Relaxed surfaces of InSe3 (P1)

Miller indices refer to the conventional cell with roughly a = 4.2 Å, b = 7.3 Å, c = 9.2 Å, alpha = 69.8°, beta = 78.4°, gamma = 77.8°. A slab's termination, or an adsorbate's site, needn't be the most stable one. Unless it was free, the lattice is the bulk crystal's, which may come from another functional.

A (010) slab (4 In and 12 Se atoms), relaxed in r2SCAN+rVV10 with the first 8 atoms held:
16
Lattice="4.0855 0 0 -1.7288 8.7962 0 0 0 25.6034" pbc="T T F"
In -0.235 6.613 10.588
Se 1.163 0.365 10.723
Se 1.861 3.337 11.245
Se 1.806 5.612 11.978
Se 1.063 8.433 13.626
Se 1.195 3.308 14.699
In 3.262 1.655 15.173
Se -0.413 7.466 15.248
Se 1.303 1.797 7.198
Se -0.245 5.491 8.242
In 1.822 3.82 8.708
Se 3.909 0.876 8.813
In 1.216 4.455 16.999
Se 0.944 6.994 17.156
Se 3.268 1.218 17.728
Se 3.25 3.5 18.412

A (011) slab (12 In and 36 Se atoms), relaxed in r2SCAN+rVV10 with the first 26 atoms held:
48
Lattice="8.171 0 0 -0.2629 9.2434 0 0 0 32.7883" pbc="T T F"
Se 0.435 0.13 11.477
Se 4.521 0.13 11.477
Se 0.915 6.204 12.267
Se 5.001 6.204 12.267
Se 3.044 0.571 13.313
Se 7.13 0.571 13.313
Se 0.97 4.064 13.332
Se 5.056 4.064 13.332
Se 0.272 1.572 15.034
Se 4.358 1.572 15.034
Se 0.304 6.455 15.824
Se 4.39 6.455 15.824
In 0.341 8.897 16.717
In 4.426 8.897 16.717
In 2.372 5.603 17.318
In 6.457 5.603 17.318
Se 1.901 3.078 17.62
Se 5.987 3.078 17.62
Se 2.381 9.152 18.41
Se 6.467 9.152 18.41
Se 0.425 3.519 19.457
Se 4.51 3.519 19.457
Se 2.436 7.012 19.475
Se 6.522 7.012 19.475
Se 1.738 4.52 21.178
Se 5.824 4.52 21.178
Se 4.945 6.523 7.723
Se 2.924 7.419 8.508
Se 6.636 7.76 8.805
Se 2.973 3.441 9.693
Se 7.059 3.497 9.685
In 2.95 5.913 10.564
In 7.028 5.96 10.572
In 0.952 2.649 11.179
In 5.046 2.642 11.182
Se 1.612 0.193 21.856
Se 5.682 0.229 21.856
In 1.715 2.595 22.868
In 5.804 2.619 22.883
In 3.396 8.578 23.324
In 7.465 8.557 23.285
Se 7.334 6.016 23.64
Se 3.511 6.059 23.744
Se 3.737 2.78 24.599
Se 7.843 2.758 24.61
Se 5.458 6.219 25.066
Se 3.679 0.624 25.546
Se 7.745 0.583 25.521

A (010) slab (6 In and 18 Se atoms), relaxed in r2SCAN+rVV10 with the first 10 atoms held:
24
Lattice="4.0855 0 0 -1.7288 8.7962 0 0 0 32.059" pbc="T T F"
Se 1.806 5.612 11.978
Se 1.063 8.433 13.626
Se 1.195 3.308 14.699
In 3.262 1.655 15.173
Se -0.413 7.466 15.248
In 1.231 4.432 17.044
Se 0.9 6.98 17.179
Se 3.327 1.157 17.701
Se 3.272 3.432 18.433
Se 2.529 6.252 20.081
Se 1.244 1.743 7.254
Se -0.267 5.445 8.238
In 1.8 3.775 8.739
Se 3.849 0.846 8.884
In -0.237 6.598 10.563
Se 1.099 0.336 10.803
Se 1.847 3.327 11.28
Se 2.554 1.116 21.093
In -1.188 8.278 21.627
Se 1.025 5.326 21.71
In 2.597 2.288 23.387
Se 2.412 4.828 23.595
Se -1.168 7.868 24.182
Se 0.546 1.365 24.821
